Relaxed structures from a DFT study of Cu at the Σ5 (210)[001] symmetric tilt grain boundary in bcc Mo

They can include metastable forms and reference structures, such as a clean host or a free molecule. Learned potentials proposed many of the starting structures, and made any amorphous part.

A periodic cell (1 Cu and 145 Mo atoms), relaxed in r2SCAN with the first 21 atoms held:
146
Lattice="12.6031 0 0 0 7.0453 0 0 0 26.1918" pbc="T T T"
Mo 9.452 1.679 0
Mo 4.401 1.765 0.131
Mo 6.965 1.769 0.29
Mo 2.405 4.184 1.033
Mo 5.536 4.225 1.046
Mo 8.645 4.182 1.039
Mo 11.814 4.15 1.012
Mo 0.781 6.439 1.406
Mo 10.29 6.401 1.434
Mo 7.126 6.347 1.508
Mo 3.927 6.376 1.476
Mo 11.779 6.347 24.684
Mo 2.375 6.376 24.716
Mo 5.52 6.439 24.786
Mo 8.614 6.401 24.758
Mo 0.765 4.225 25.146
Mo 3.897 4.184 25.158
Mo 7.091 4.15 25.18
Mo 10.26 4.182 25.152
Mo 11.94 1.769 25.902
Mo 1.901 1.765 26.061
Mo 11.822 1.42 2.276
Mo 2.43 1.407 2.368
Mo 5.534 1.389 2.486
Mo 8.664 1.395 2.455
Mo 0.815 3.528 3.03
Mo 10.244 3.528 3.044
Mo 3.979 3.536 3.07
Mo 7.098 3.531 3.093
Mo 2.384 5.665 3.699
Mo 5.534 5.657 3.744
Mo 8.686 5.656 3.725
Mo 11.839 5.668 3.665
Mo 0.804 0.695 4.403
Mo 10.268 0.695 4.429
Mo 3.953 0.701 4.454
Mo 7.109 0.698 4.467
Mo 2.38 2.835 5.135
Mo 11.832 2.833 5.11
Mo 5.533 2.839 5.199
Mo 8.682 2.835 5.176
Mo 0.808 4.939 5.814
Mo 3.959 4.944 5.846
Mo 10.259 4.936 5.825
Mo 7.11 4.95 5.867
Mo 2.383 0.005 6.534
Mo 11.834 0.004 6.511
Mo 5.532 0.006 6.585
Mo 8.688 0.004 6.565
Mo 0.805 2.107 7.226
Mo 3.955 2.115 7.274
Mo 7.106 2.121 7.279
Mo 10.258 2.11 7.255
Mo 2.383 4.217 7.925
Mo 11.833 4.215 7.904
Mo 5.532 4.218 7.978
Mo 8.686 4.216 7.955
Mo 0.805 6.358 8.632
Mo 10.254 6.358 8.649
Mo 3.967 6.36 8.671
Mo 7.107 6.372 8.695
Mo 2.384 1.389 9.379
Mo 8.68 1.387 9.43
Mo 11.832 1.39 9.363
Mo 5.535 1.382 9.458
Mo 0.794 3.52 10.002
Mo 3.936 3.528 10.049
Mo 10.274 3.521 10.027
Mo 7.109 3.536 10.057
Mo 2.365 5.659 10.641
Mo 11.833 5.667 10.623
Mo 8.743 5.65 10.704
Mo 5.492 5.631 10.775
Mo 0.814 0.706 11.584
Mo 10.151 0.672 11.634
Mo 4.062 0.652 11.658
Mo 11.833 2.828 12.043
Mo 2.348 2.854 12.048
Cu 7.079 0.586 12.051
Mo 5.511 2.937 12.076
Mo 8.693 2.918 12.066
Mo 0.707 5.267 12.794
Mo 10.762 5.284 12.989
Mo 3.197 5.33 13.077
Mo 8.273 5.295 13.218
Mo 5.686 5.285 13.344
Mo 7.079 2.817 14.14
Mo 0.791 2.888 14.101
Mo 3.975 2.853 14.127
Mo 10.194 2.858 14.124
Mo 2.313 0.63 14.524
Mo 11.837 0.607 14.501
Mo 5.469 0.686 14.635
Mo 8.689 0.667 14.613
Mo 0.784 5.622 15.357
Mo 3.952 5.649 15.535
Mo 10.182 5.637 15.48
Mo 7.077 5.669 15.565
Mo 2.365 3.518 16.128
Mo 11.792 3.518 16.118
Mo 5.514 3.522 16.178
Mo 8.629 3.518 16.166
Mo 0.77 1.375 16.751
Mo 3.923 1.393 16.816
Mo 7.073 1.395 16.848
Mo 10.223 1.385 16.795
Mo 2.341 6.354 17.514
Mo 11.803 6.351 17.498
Mo 5.499 6.348 17.564
Mo 8.651 6.348 17.552
Mo 0.774 4.214 18.201
Mo 10.227 4.214 18.236
Mo 3.924 4.215 18.263
Mo 7.074 4.212 18.292
Mo 2.346 2.113 18.917
Mo 8.648 2.106 18.944
Mo 11.799 2.111 18.907
Mo 5.496 2.106 18.956
Mo 0.773 0.001 19.601
Mo 10.223 0 19.629
Mo 3.92 0.003 19.655
Mo 7.072 0 19.685
Mo 2.348 4.943 20.343
Mo 11.801 4.942 20.326
Mo 5.498 4.935 20.381
Mo 8.65 4.935 20.368
Mo 0.77 2.836 20.991
Mo 10.222 2.832 21.02
Mo 3.918 2.833 21.051
Mo 7.069 2.831 21.083
Mo 2.351 0.698 21.742
Mo 11.799 0.695 21.724
Mo 5.497 0.694 21.788
Mo 8.638 0.692 21.769
Mo 0.772 5.656 22.445
Mo 3.922 5.665 22.492
Mo 7.07 5.668 22.53
Mo 10.222 5.657 22.468
Mo 2.328 3.536 23.121
Mo 8.664 3.529 23.149
Mo 11.813 3.529 23.1
Mo 5.49 3.526 23.163
Mo 0.767 1.387 23.708
Mo 10.241 1.396 23.739
Mo 3.869 1.408 23.821
Mo 7.081 1.422 23.917

A periodic cell (1 Cu and 145 Mo atoms), relaxed in r2SCAN with the first 21 atoms held:
146
Lattice="12.6031 0 0 0 7.0453 0 0 0 26.1918" pbc="T T T"
Mo 9.452 1.679 0
Mo 4.401 1.765 0.131
Mo 6.965 1.769 0.29
Mo 2.405 4.184 1.033
Mo 5.536 4.225 1.046
Mo 8.645 4.182 1.039
Mo 11.814 4.15 1.012
Mo 0.781 6.439 1.406
Mo 10.29 6.401 1.434
Mo 7.126 6.347 1.508
Mo 3.927 6.376 1.476
Mo 11.779 6.347 24.684
Mo 2.375 6.376 24.716
Mo 5.52 6.439 24.786
Mo 8.614 6.401 24.758
Mo 0.765 4.225 25.146
Mo 3.897 4.184 25.158
Mo 7.091 4.15 25.18
Mo 10.26 4.182 25.152
Mo 11.94 1.769 25.902
Mo 1.901 1.765 26.061
Mo 11.828 1.431 2.281
Mo 2.43 1.423 2.379
Mo 5.531 1.401 2.487
Mo 8.665 1.405 2.454
Mo 0.818 3.548 3.046
Mo 10.249 3.542 3.046
Mo 7.095 3.541 3.088
Mo 3.974 3.554 3.081
Mo 2.381 5.686 3.713
Mo 5.529 5.674 3.745
Mo 8.69 5.67 3.717
Mo 11.845 5.686 3.675
Mo 0.81 0.72 4.423
Mo 10.276 0.711 4.422
Mo 3.946 0.72 4.46
Mo 7.109 0.713 4.459
Mo 11.842 2.856 5.126
Mo 2.38 2.865 5.17
Mo 5.526 2.862 5.196
Mo 8.688 2.855 5.163
Mo 0.814 4.967 5.841
Mo 10.27 4.963 5.824
Mo 3.949 4.973 5.867
Mo 7.105 4.968 5.853
Mo 8.692 0.027 6.545
Mo 11.851 0.034 6.53
Mo 2.378 0.033 6.574
Mo 5.519 0.035 6.58
Mo 10.269 2.137 7.244
Mo 0.81 2.147 7.271
Mo 3.949 2.148 7.293
Mo 7.106 2.138 7.267
Mo 8.69 4.246 7.921
Mo 11.846 4.252 7.93
Mo 2.383 4.27 8.007
Mo 5.529 4.255 7.974
Mo 10.265 6.388 8.641
Mo 0.829 6.394 8.685
Mo 3.935 6.393 8.714
Mo 7.103 6.389 8.664
Mo 2.38 1.42 9.43
Mo 5.523 1.431 9.411
Mo 8.684 1.429 9.369
Mo 11.842 1.436 9.378
Mo 7.125 3.556 10.038
Mo 10.243 3.557 10.017
Mo 0.796 3.59 10.064
Mo 3.959 3.588 10.083
Mo 8.686 5.696 10.636
Mo 5.577 5.692 10.72
Mo 11.812 5.696 10.66
Mo 2.387 5.704 10.982
Mo 0.812 0.714 11.6
Mo 3.954 0.698 11.627
Mo 7.094 0.709 11.632
Mo 10.267 0.722 11.605
Mo 2.368 2.903 12.067
Mo 5.568 2.924 12.074
Mo 8.682 2.855 12.058
Mo 11.785 2.918 12.066
Mo 10.092 5.303 12.844
Mo 7.435 5.299 12.94
Mo 0.076 5.376 13.003
Mo 4.835 5.353 13.117
Cu 2.425 4.903 13.66
Mo 3.925 2.741 14.128
Mo 0.796 2.768 14.122
Mo 7.067 2.87 14.134
Mo 10.237 2.878 14.117
Mo 2.359 0.573 14.474
Mo 5.545 0.632 14.533
Mo 8.671 0.604 14.504
Mo 11.774 0.607 14.498
Mo 7.011 5.603 15.431
Mo 10.249 5.595 15.371
Mo 0.765 5.604 15.502
Mo 3.946 5.604 15.554
Mo 2.353 3.459 16.144
Mo 8.641 3.49 16.148
Mo 11.811 3.474 16.132
Mo 5.481 3.469 16.163
Mo 0.777 1.336 16.777
Mo 3.922 1.337 16.804
Mo 7.075 1.345 16.792
Mo 10.22 1.344 16.757
Mo 2.349 6.31 17.515
Mo 5.514 6.321 17.545
Mo 8.649 6.321 17.503
Mo 11.788 6.324 17.504
Mo 0.771 4.172 18.229
Mo 7.075 4.181 18.24
Mo 10.22 4.184 18.208
Mo 3.93 4.169 18.262
Mo 2.351 2.07 18.922
Mo 5.502 2.076 18.94
Mo 8.645 2.081 18.923
Mo 11.793 2.078 18.906
Mo 0.772 7.015 19.614
Mo 3.931 7.015 19.646
Mo 7.075 7.017 19.648
Mo 10.213 7.017 19.605
Mo 2.352 4.914 20.341
Mo 8.647 4.915 20.347
Mo 11.796 4.918 20.323
Mo 5.505 4.91 20.366
Mo 0.768 2.81 21.001
Mo 3.924 2.807 21.05
Mo 10.217 2.812 21.006
Mo 7.072 2.81 21.059
Mo 2.354 0.673 21.744
Mo 11.795 0.675 21.723
Mo 5.502 0.675 21.777
Mo 8.637 0.675 21.754
Mo 0.772 5.637 22.447
Mo 3.926 5.647 22.487
Mo 10.219 5.641 22.456
Mo 7.071 5.655 22.511
Mo 2.329 3.52 23.124
Mo 8.664 3.518 23.14
Mo 11.812 3.514 23.101
Mo 5.493 3.515 23.158
Mo 0.768 1.375 23.708
Mo 10.238 1.386 23.735
Mo 3.875 1.396 23.82
Mo 7.083 1.413 23.909

A slab (1 Cu and 145 Mo atoms), relaxed in r2SCAN with the first 21 atoms held:
146
Lattice="12.6031 0 0 0 7.0453 0 0 0 38.36" pbc="T T F"
Mo 2.376 6.385 17.696
Mo 5.518 6.445 17.735
Mo 8.611 6.407 17.716
Mo 11.773 6.369 17.674
Mo 0.765 4.234 18.107
Mo 3.894 4.19 18.112
Mo 7.087 4.167 18.13
Mo 10.257 4.192 18.113
Mo 11.947 1.785 18.876
Mo 1.913 1.766 19.008
Mo 9.458 1.677 19.153
Mo 4.397 1.759 19.28
Mo 6.964 1.787 19.431
Mo 2.398 4.194 20.187
Mo 5.528 4.236 20.19
Mo 8.638 4.195 20.188
Mo 11.805 4.174 20.171
Mo 0.776 6.447 20.563
Mo 3.915 6.391 20.597
Mo 7.118 6.372 20.633
Mo 10.282 6.41 20.575
Mo 5.481 4.863 6.501
Mo 8.651 4.861 6.497
Mo 0.768 2.693 7.139
Mo 3.972 2.865 7.113
Mo 7.067 2.87 7.06
Mo 10.162 2.868 7.109
Mo 2.329 0.792 7.703
Mo 5.486 0.787 7.721
Mo 8.65 0.786 7.717
Mo 11.809 0.794 7.7
Mo 7.067 5.639 8.32
Mo 3.933 5.657 8.335
Mo 10.203 5.659 8.33
Mo 0.767 5.75 8.42
Mo 2.341 3.553 9.048
Mo 11.796 3.554 9.044
Mo 5.494 3.531 9.12
Mo 8.642 3.53 9.116
Mo 0.767 1.428 9.794
Mo 3.904 1.416 9.778
Mo 7.067 1.398 9.782
Mo 10.232 1.417 9.771
Mo 2.331 6.349 10.46
Mo 5.479 6.35 10.503
Mo 8.656 6.35 10.497
Mo 11.806 6.35 10.455
Mo 0.767 4.24 11.177
Mo 3.912 4.248 11.189
Mo 10.224 4.249 11.18
Mo 7.067 4.251 11.216
Mo 2.347 2.129 11.891
Mo 5.497 2.129 11.915
Mo 8.637 2.128 11.91
Mo 11.792 2.128 11.886
Mo 0.77 0.018 12.575
Mo 3.926 0.021 12.604
Mo 7.065 0.027 12.629
Mo 10.208 0.02 12.59
Mo 2.346 4.964 13.306
Mo 5.496 4.954 13.329
Mo 8.637 4.955 13.322
Mo 11.793 4.964 13.296
Mo 0.768 2.857 13.96
Mo 3.921 2.855 13.999
Mo 7.067 2.85 14.026
Mo 10.214 2.857 13.978
Mo 2.351 0.713 14.714
Mo 5.496 0.711 14.736
Mo 8.633 0.708 14.725
Mo 11.792 0.712 14.699
Mo 0.769 5.675 15.411
Mo 3.923 5.681 15.441
Mo 10.214 5.675 15.427
Mo 7.065 5.685 15.47
Mo 5.485 3.545 16.111
Mo 8.66 3.546 16.103
Mo 2.324 3.555 16.086
Mo 11.808 3.551 16.071
Mo 0.764 1.406 16.667
Mo 10.239 1.411 16.7
Mo 3.874 1.421 16.77
Mo 7.082 1.432 16.866
Mo 11.809 1.436 21.443
Mo 2.418 1.423 21.524
Mo 5.529 1.409 21.632
Mo 8.657 1.415 21.605
Mo 0.803 3.543 22.18
Mo 7.088 3.548 22.227
Mo 3.967 3.558 22.215
Mo 10.235 3.554 22.2
Mo 11.83 5.688 22.836
Mo 2.369 5.683 22.86
Mo 5.522 5.676 22.886
Mo 8.68 5.677 22.875
Mo 0.795 0.714 23.566
Mo 3.94 0.712 23.581
Mo 7.102 0.714 23.608
Mo 10.263 0.709 23.568
Mo 2.37 2.854 24.297
Mo 5.524 2.862 24.34
Mo 8.679 2.859 24.326
Mo 11.829 2.853 24.278
Mo 0.795 4.948 24.959
Mo 3.944 4.967 24.999
Mo 7.102 4.96 24.993
Mo 10.257 4.962 24.988
Mo 2.364 0.026 25.696
Mo 5.524 0.025 25.718
Mo 8.681 0.023 25.711
Mo 11.833 0.026 25.682
Mo 0.797 2.142 26.401
Mo 3.945 2.121 26.398
Mo 7.102 2.136 26.419
Mo 10.256 2.12 26.391
Mo 2.37 4.252 27.1
Mo 5.529 4.252 27.128
Mo 8.675 4.251 27.121
Mo 11.828 4.251 27.093
Mo 7.101 6.345 27.819
Mo 0.797 6.35 27.769
Mo 3.962 6.356 27.835
Mo 10.238 6.355 27.828
Mo 2.37 1.415 28.529
Mo 5.536 1.417 28.536
Mo 8.667 1.416 28.53
Mo 11.829 1.414 28.524
Mo 3.95 3.527 29.186
Mo 10.251 3.527 29.18
Mo 0.799 3.556 29.223
Mo 7.101 3.57 29.257
Mo 2.401 5.68 29.933
Mo 11.8 5.679 29.929
Mo 5.526 5.668 29.983
Mo 8.677 5.667 29.979
Mo 0.798 0.722 30.58
Mo 3.975 0.829 30.619
Mo 7.101 0.753 30.559
Mo 10.226 0.828 30.614
Mo 2.362 2.835 31.222
Mo 11.838 2.833 31.22
Mo 5.472 2.856 31.204
Mo 8.73 2.855 31.201
Cu 0.797 4.918 31.809
Mo 3.844 4.859 31.783
Mo 10.357 4.86 31.779

A slab (1 Cu and 145 Mo atoms), relaxed in r2SCAN with the first 21 atoms held:
146
Lattice="12.6031 0 0 0 7.0453 0 0 0 38.36" pbc="T T F"
Mo 2.376 6.385 17.696
Mo 5.518 6.445 17.735
Mo 8.611 6.407 17.716
Mo 11.773 6.369 17.674
Mo 0.765 4.234 18.107
Mo 3.894 4.19 18.112
Mo 7.087 4.167 18.13
Mo 10.257 4.192 18.113
Mo 11.947 1.785 18.876
Mo 1.913 1.766 19.008
Mo 9.458 1.677 19.153
Mo 4.397 1.759 19.28
Mo 6.964 1.787 19.431
Mo 2.398 4.194 20.187
Mo 5.528 4.236 20.19
Mo 8.638 4.195 20.188
Mo 11.805 4.174 20.171
Mo 0.776 6.447 20.563
Mo 3.915 6.391 20.597
Mo 7.118 6.372 20.633
Mo 10.282 6.41 20.575
Mo 8.55 4.858 6.515
Cu 5.513 4.902 6.574
Mo 3.96 2.743 7.136
Mo 7.1 2.828 7.101
Mo 10.162 2.856 7.113
Mo 0.759 2.697 7.15
Mo 5.475 0.731 7.701
Mo 2.325 0.781 7.707
Mo 8.678 0.813 7.711
Mo 11.805 0.77 7.723
Mo 10.21 5.639 8.325
Mo 0.752 5.739 8.414
Mo 3.881 5.715 8.391
Mo 7.126 5.661 8.379
Mo 2.344 3.545 9.03
Mo 11.798 3.555 9.04
Mo 5.484 3.543 9.061
Mo 8.645 3.533 9.126
Mo 0.773 1.421 9.803
Mo 3.909 1.414 9.79
Mo 7.057 1.409 9.784
Mo 10.23 1.415 9.78
Mo 5.48 6.347 10.492
Mo 11.8 6.349 10.467
Mo 2.331 6.35 10.464
Mo 8.655 6.352 10.487
Mo 0.771 4.238 11.175
Mo 3.914 4.239 11.183
Mo 7.06 4.245 11.213
Mo 10.223 4.245 11.188
Mo 2.347 2.128 11.894
Mo 5.493 2.136 11.897
Mo 8.636 2.126 11.912
Mo 11.792 2.133 11.891
Mo 0.77 0.014 12.586
Mo 3.928 0.015 12.598
Mo 7.064 0.022 12.624
Mo 10.211 0.019 12.598
Mo 2.348 4.966 13.301
Mo 5.495 4.954 13.326
Mo 8.636 4.96 13.316
Mo 11.792 4.964 13.3
Mo 7.065 2.85 14.028
Mo 0.767 2.857 13.964
Mo 3.921 2.851 13.998
Mo 10.214 2.857 13.983
Mo 2.35 0.714 14.716
Mo 5.495 0.713 14.733
Mo 8.631 0.709 14.724
Mo 11.791 0.713 14.697
Mo 0.769 5.673 15.416
Mo 3.923 5.681 15.439
Mo 10.214 5.675 15.433
Mo 7.064 5.687 15.472
Mo 5.486 3.545 16.11
Mo 8.657 3.549 16.097
Mo 11.807 3.549 16.07
Mo 2.325 3.555 16.083
Mo 0.763 1.405 16.669
Mo 10.237 1.411 16.702
Mo 3.875 1.421 16.77
Mo 7.081 1.434 16.867
Mo 11.807 1.435 21.444
Mo 2.418 1.422 21.524
Mo 5.528 1.409 21.633
Mo 8.655 1.415 21.606
Mo 0.802 3.542 22.18
Mo 7.088 3.549 22.226
Mo 3.967 3.557 22.212
Mo 10.234 3.551 22.196
Mo 11.829 5.687 22.835
Mo 2.368 5.682 22.859
Mo 5.521 5.677 22.888
Mo 8.68 5.678 22.877
Mo 0.795 0.711 23.564
Mo 3.939 0.712 23.582
Mo 7.102 0.714 23.604
Mo 10.263 0.71 23.569
Mo 2.369 2.856 24.297
Mo 5.522 2.863 24.341
Mo 8.679 2.859 24.326
Mo 11.828 2.854 24.279
Mo 0.795 4.948 24.959
Mo 3.942 4.964 24.992
Mo 7.101 4.962 24.993
Mo 10.257 4.959 24.981
Mo 2.364 0.029 25.695
Mo 5.521 0.026 25.722
Mo 8.682 0.025 25.714
Mo 11.832 0.029 25.681
Mo 0.796 2.135 26.387
Mo 3.942 2.124 26.401
Mo 7.101 2.132 26.417
Mo 10.257 2.123 26.395
Mo 2.371 4.255 27.1
Mo 5.529 4.255 27.125
Mo 8.672 4.253 27.118
Mo 11.826 4.253 27.092
Mo 0.796 6.348 27.771
Mo 7.101 6.346 27.824
Mo 3.958 6.352 27.829
Mo 10.241 6.35 27.822
Mo 2.376 1.409 28.536
Mo 5.535 1.426 28.535
Mo 8.666 1.425 28.53
Mo 11.822 1.407 28.531
Mo 0.798 3.533 29.183
Mo 3.951 3.527 29.197
Mo 10.248 3.526 29.192
Mo 7.1 3.569 29.246
Mo 2.378 5.656 29.972
Mo 5.527 5.699 29.957
Mo 8.673 5.698 29.953
Mo 11.82 5.654 29.968
Mo 0.797 0.771 30.572
Mo 3.967 0.805 30.61
Mo 7.1 0.767 30.575
Mo 10.231 0.804 30.605
Mo 5.474 2.874 31.192
Mo 8.726 2.873 31.19
Mo 2.351 2.885 31.272
Mo 11.846 2.882 31.269
Mo 3.909 4.893 31.801
Mo 10.29 4.894 31.797
Mo 0.795 4.777 31.854

A slab (1 Cu and 146 Mo atoms), relaxed in r2SCAN with the first 21 atoms held:
147
Lattice="12.6031 0 0 0 7.0453 0 0 0 38.36" pbc="T T F"
Mo 2.376 6.385 17.696
Mo 5.518 6.445 17.735
Mo 8.611 6.407 17.716
Mo 11.773 6.369 17.674
Mo 0.765 4.234 18.107
Mo 3.894 4.19 18.112
Mo 7.087 4.167 18.13
Mo 10.257 4.192 18.113
Mo 11.947 1.785 18.876
Mo 1.913 1.766 19.008
Mo 9.458 1.677 19.153
Mo 4.397 1.759 19.28
Mo 6.964 1.787 19.431
Mo 2.398 4.194 20.187
Mo 5.528 4.236 20.19
Mo 8.638 4.195 20.188
Mo 11.805 4.174 20.171
Mo 0.776 6.447 20.563
Mo 3.915 6.391 20.597
Mo 7.118 6.372 20.633
Mo 10.282 6.41 20.575
Mo 5.411 4.838 6.49
Mo 8.617 4.87 6.494
Cu 2.406 4.9 6.577
Mo 0.792 2.743 7.129
Mo 3.975 2.831 7.089
Mo 7.053 2.873 7.053
Mo 10.158 2.86 7.114
Mo 2.325 0.747 7.662
Mo 5.521 0.779 7.727
Mo 8.653 0.794 7.708
Mo 11.787 0.757 7.707
Mo 7.083 5.641 8.319
Mo 10.207 5.67 8.328
Mo 0.717 5.749 8.38
Mo 3.979 5.687 8.379
Mo 2.338 3.534 9.045
Mo 11.797 3.555 9.035
Mo 5.497 3.529 9.127
Mo 8.643 3.525 9.111
Mo 0.762 1.421 9.775
Mo 3.904 1.419 9.771
Mo 7.07 1.404 9.784
Mo 10.231 1.416 9.774
Mo 2.33 6.35 10.459
Mo 8.65 6.348 10.487
Mo 11.791 6.349 10.471
Mo 5.494 6.351 10.524
Mo 0.766 4.245 11.164
Mo 10.225 4.25 11.178
Mo 3.913 4.25 11.194
Mo 7.067 4.25 11.216
Mo 2.345 2.13 11.881
Mo 5.495 2.131 11.917
Mo 8.64 2.127 11.913
Mo 11.794 2.13 11.883
Mo 0.773 0.018 12.57
Mo 3.926 0.023 12.6
Mo 7.067 0.027 12.63
Mo 10.213 0.021 12.591
Mo 2.346 4.961 13.303
Mo 5.495 4.95 13.335
Mo 8.639 4.956 13.322
Mo 11.794 4.962 13.299
Mo 0.768 2.857 13.955
Mo 3.919 2.853 14
Mo 7.066 2.852 14.027
Mo 10.215 2.857 13.978
Mo 2.35 0.712 14.712
Mo 5.496 0.71 14.737
Mo 8.633 0.707 14.728
Mo 11.792 0.712 14.697
Mo 0.769 5.675 15.409
Mo 3.922 5.681 15.439
Mo 10.215 5.675 15.426
Mo 7.066 5.685 15.471
Mo 5.486 3.544 16.114
Mo 8.661 3.546 16.103
Mo 11.809 3.549 16.072
Mo 2.324 3.554 16.085
Mo 0.765 1.406 16.666
Mo 10.24 1.411 16.7
Mo 3.874 1.42 16.77
Mo 7.083 1.432 16.863
Mo 11.807 1.435 21.443
Mo 2.417 1.422 21.524
Mo 5.529 1.409 21.633
Mo 8.655 1.414 21.605
Mo 0.802 3.542 22.18
Mo 7.088 3.549 22.226
Mo 3.967 3.556 22.212
Mo 10.234 3.551 22.195
Mo 11.829 5.686 22.836
Mo 2.368 5.682 22.859
Mo 5.521 5.676 22.888
Mo 8.68 5.678 22.877
Mo 0.795 0.711 23.564
Mo 3.939 0.712 23.582
Mo 7.102 0.714 23.604
Mo 10.263 0.709 23.569
Mo 2.369 2.855 24.297
Mo 5.522 2.863 24.341
Mo 8.679 2.859 24.326
Mo 11.828 2.854 24.279
Mo 0.795 4.947 24.959
Mo 3.942 4.963 24.992
Mo 7.101 4.962 24.993
Mo 10.257 4.958 24.981
Mo 2.364 0.028 25.695
Mo 5.521 0.026 25.722
Mo 8.682 0.024 25.715
Mo 11.832 0.028 25.681
Mo 0.796 2.134 26.387
Mo 3.942 2.123 26.401
Mo 7.101 2.131 26.417
Mo 10.257 2.122 26.395
Mo 2.371 4.254 27.1
Mo 5.529 4.254 27.125
Mo 8.672 4.253 27.118
Mo 11.826 4.252 27.092
Mo 0.796 6.347 27.771
Mo 7.1 6.345 27.824
Mo 10.241 6.349 27.822
Mo 3.958 6.351 27.829
Mo 2.376 1.408 28.537
Mo 5.535 1.425 28.535
Mo 8.666 1.424 28.53
Mo 11.822 1.407 28.531
Mo 0.798 3.532 29.183
Mo 3.951 3.526 29.198
Mo 10.248 3.526 29.192
Mo 7.1 3.568 29.246
Mo 2.378 5.655 29.972
Mo 5.527 5.698 29.958
Mo 8.673 5.697 29.953
Mo 11.82 5.654 29.968
Mo 0.797 0.77 30.572
Mo 3.967 0.804 30.61
Mo 7.1 0.766 30.575
Mo 10.231 0.803 30.605
Mo 5.474 2.873 31.192
Mo 8.726 2.872 31.19
Mo 2.351 2.883 31.272
Mo 11.846 2.881 31.269
Mo 3.909 4.892 31.801
Mo 10.29 4.893 31.797
Mo 0.795 4.776 31.854
